Relaxed structures: Fm-3m LaP(100) on P-3m1 Hf2N2S(0001)

3 cells of LaP(100) on 5 of Hf2N2S(0001), with [001] along [1-100]; the film is strained by +2.2% and −1.6% in the plane and +0.3% along its normal. The learned potential PET-MAD placed the film on the substrate, for up to three pairs of terminations. DFT then relaxed up to 6 Å on each side of the interface, with the rest of the substrate held and the rest of the film rigid, and the same atoms of each slab alone.

The interface (40 Hf, 24 La, 40 N, 24 P and 20 S atoms), relaxed in r2SCAN+rVV10:
148
Lattice="0 6.1848 0 -8.927 -3.0924 0 0 0 61.44" pbc="T T F"
N -5.357 -1.029 6.915
N -7.142 2.063 6.915
N -3.571 2.063 6.915
N -0.001 2.063 6.915
N -1.786 5.155 6.915
Hf -7.142 -2.061 7.448
Hf -5.357 1.032 7.448
Hf -1.786 1.032 7.448
Hf -3.571 4.124 7.448
Hf -0.001 4.124 7.448
S -8.926 -3.09 9.342
S -7.14 0.003 9.342
S -3.57 0.003 9.342
S -5.355 3.095 9.342
S -1.784 3.095 9.342
Hf -5.357 -1.031 11.227
Hf -7.143 2.062 11.227
Hf -3.572 2.062 11.227
Hf -0.001 2.062 11.227
Hf -1.787 5.154 11.227
N -7.142 -2.062 11.677
N -5.356 1.031 11.677
N -1.785 1.031 11.677
N -3.571 4.123 11.677
N 0 4.123 11.677
N -5.356 -1.031 13.397
N -7.142 2.062 13.397
N -3.571 2.062 13.397
N 0 2.062 13.397
N -1.785 5.154 13.397
Hf -7.142 -2.062 13.842
Hf -5.356 1.031 13.842
Hf -1.785 1.031 13.842
Hf -3.571 4.123 13.842
Hf 0 4.123 13.842
S -7.142 0 15.734
S -3.571 0 15.734
S 0 0 15.734
S -5.356 3.092 15.734
S -1.785 3.092 15.734
Hf -5.356 -1.031 17.626
Hf -7.142 2.062 17.626
Hf -3.571 2.062 17.626
Hf 0 2.062 17.626
Hf -1.785 5.154 17.626
N -7.142 -2.062 18.071
N -5.356 1.031 18.071
N -1.785 1.031 18.071
N -3.571 4.123 18.071
N 0 4.123 18.071
N -5.356 -1.031 19.791
N -7.142 2.062 19.791
N -3.571 2.062 19.791
N 0 2.062 19.791
N -1.785 5.154 19.791
Hf -7.142 -2.062 20.236
Hf -5.356 1.031 20.236
Hf -1.785 1.031 20.236
Hf -3.571 4.123 20.236
Hf 0 4.123 20.236
S -7.142 0 22.128
S -3.571 0 22.128
S 0 0 22.128
S -5.356 3.092 22.128
S -1.785 3.092 22.128
Hf -5.356 -1.031 24.02
Hf -7.142 2.062 24.02
Hf -3.571 2.062 24.02
Hf 0 2.062 24.02
Hf -1.785 5.154 24.02
N -7.142 -2.062 24.465
N -5.356 1.031 24.465
N -1.785 1.031 24.465
N -3.571 4.123 24.465
N 0 4.123 24.465
N -5.36 -1.039 26.192
N -7.156 2.066 26.177
N -3.566 2.054 26.192
N 0 2.066 26.188
N -1.77 5.159 26.177
Hf -7.162 -2.062 26.638
Hf -5.373 1.026 26.608
Hf -1.765 1.031 26.639
Hf -3.552 4.119 26.609
Hf 0 4.13 26.655
S -3.488 -0.056 28.457
S -7.175 0.047 28.538
S -5.435 3.036 28.454
S -1.755 3.138 28.54
S -8.922 -3.083 28.661
Hf -5.343 -1.052 30.073
Hf -3.586 2.04 30.08
Hf -7.015 2.074 30.63
Hf -1.917 5.166 30.66
N -5.211 0.895 30.819
N -3.724 3.988 30.829
Hf -8.924 -1.013 30.89
N -6.99 -1.994 31.015
N -1.935 1.104 31.024
N -8.924 1.153 31.144
La -5.931 -1.317 33.359
La -2.959 1.78 33.371
P -8.909 -1.23 33.524
P -6.065 1.923 33.482
P -2.819 5.016 33.474
La -8.905 1.758 33.64
P -5.929 -1.28 36.429
P -2.959 1.811 36.432
La -8.907 -1.293 36.504
La -5.924 1.81 36.461
La -2.965 4.902 36.46
P -8.909 1.774 36.576
P -8.907 -1.288 39.501
La -5.931 -1.288 39.501
La -8.907 1.804 39.501
P -5.931 1.804 39.501
La -2.956 1.804 39.501
P -2.956 4.896 39.501
La -8.907 -1.288 42.535
P -5.931 -1.288 42.535
P -8.907 1.804 42.535
La -5.931 1.804 42.535
P -2.956 1.804 42.535
La -2.956 4.896 42.535
P -8.907 -1.288 45.569
La -5.931 -1.288 45.569
La -8.907 1.804 45.569
P -5.931 1.804 45.569
La -2.956 1.804 45.569
P -2.956 4.896 45.569
La -8.907 -1.288 48.603
P -5.931 -1.288 48.603
P -8.907 1.804 48.603
La -5.931 1.804 48.603
P -2.956 1.804 48.603
La -2.956 4.896 48.603
P -8.909 -1.285 51.614
La -5.929 -1.28 51.582
La -8.905 1.813 51.582
P -5.933 1.808 51.614
La -2.953 1.813 51.582
P -2.958 4.9 51.614
La -8.903 -1.278 54.522
La -5.928 1.814 54.522
La -2.952 4.907 54.522
P -5.928 -1.279 54.574
P -8.903 1.814 54.574
P -2.952 1.814 54.574

The strained slab of Fm-3m LaP(100) alone (24 La and 24 P atoms), relaxed in r2SCAN+rVV10:
48
Lattice="0 6.1848 0 -8.927 -3.0924 0 0 0 34.56" pbc="T T F"
P -8.904 -1.318 6.741
P -5.929 1.774 6.741
P -2.953 4.867 6.741
La -5.929 -1.319 6.767
La -8.905 1.774 6.767
La -2.953 1.774 6.767
La -8.905 -1.32 9.708
P -5.929 -1.32 9.709
P -8.905 1.772 9.709
La -5.929 1.772 9.708
P -2.954 1.772 9.709
La -2.954 4.864 9.708
P -8.907 -1.324 12.733
La -5.931 -1.324 12.733
La -8.907 1.769 12.733
P -5.931 1.769 12.733
La -2.955 1.769 12.733
P -2.955 4.861 12.733
La -8.907 -1.324 15.767
P -5.931 -1.324 15.767
P -8.907 1.769 15.767
La -5.931 1.769 15.767
P -2.955 1.769 15.767
La -2.955 4.861 15.767
P -8.907 -1.324 18.802
La -5.931 -1.324 18.802
La -8.907 1.769 18.802
P -5.931 1.769 18.802
La -2.955 1.769 18.802
P -2.955 4.861 18.802
La -8.907 -1.324 21.836
P -5.931 -1.324 21.836
P -8.907 1.769 21.836
La -5.931 1.769 21.836
P -2.955 1.769 21.836
La -2.955 4.861 21.836
P -8.908 -1.32 24.846
La -5.928 -1.315 24.814
La -8.904 1.777 24.814
P -5.933 1.772 24.846
La -2.953 1.777 24.814
P -2.957 4.865 24.846
La -8.903 -1.313 27.754
P -5.927 -1.314 27.807
P -8.903 1.778 27.807
La -5.927 1.779 27.754
P -2.952 1.778 27.807
La -2.951 4.871 27.754
